Relaxed surfaces of EuYIn (P63/mmc)

Miller indices refer to the conventional cell with roughly a = 5.5 Å, c = 7.0 Å. A slab's termination, or an adsorbate's site, needn't be the most stable one. Unless it was free, the lattice is the bulk crystal's, which may come from another functional.

A (10-12) slab with N added as an adsorbate (6 Eu, 6 In, 1 N and 6 Y atoms, net moment 44 μB), relaxed in r2SCAN with the first 10 atoms held:
19
Lattice="5.4815 0 0 0 11.7654 0 0 0 22.0019" pbc="T T F"
Eu 2.741 10.087 6.51
Eu 0 4.022 6.561
In 2.741 1.824 6.784
Y 0 7.849 6.894
In 2.741 6.457 7.408
Y 0 0.601 7.628
Y 2.741 3.853 9.284
In 0 9.736 9.284
Eu 2.741 0.273 9.751
Eu 0 6.156 9.751
In 5.47 2.651 9.857
Y 2.741 8.413 10.122
In 2.751 5.821 12.03
Y 0.008 0.46 12.158
Y 0.021 4.128 12.601
In 2.758 10.52 12.633
Eu 0.01 8.399 12.774
N 0.223 2.194 13.41
Eu 2.685 2.125 13.657

A (10-12) slab (6 Eu, 6 In and 6 Y atoms, net moment 44.8 μB), relaxed in r2SCAN with the first 10 atoms held:
18
Lattice="5.4815 0 0 0 11.7654 0 0 0 22.0019" pbc="T T F"
Eu 2.741 10.087 6.51
Eu 0 4.022 6.561
In 2.741 1.824 6.784
Y 0 7.849 6.894
In 2.741 6.457 7.408
Y 0 0.601 7.628
Y 2.741 3.853 9.284
In 0 9.736 9.284
Eu 2.741 0.273 9.751
Eu 0 6.156 9.751
In 0 2.545 10.184
Y 2.741 8.443 10.171
Y 0 11.695 11.87
In 2.74 5.845 12.082
Y 0 4.429 12.577
In 2.74 10.459 12.704
Eu 5.479 8.271 12.93
Eu 2.74 2.189 12.993
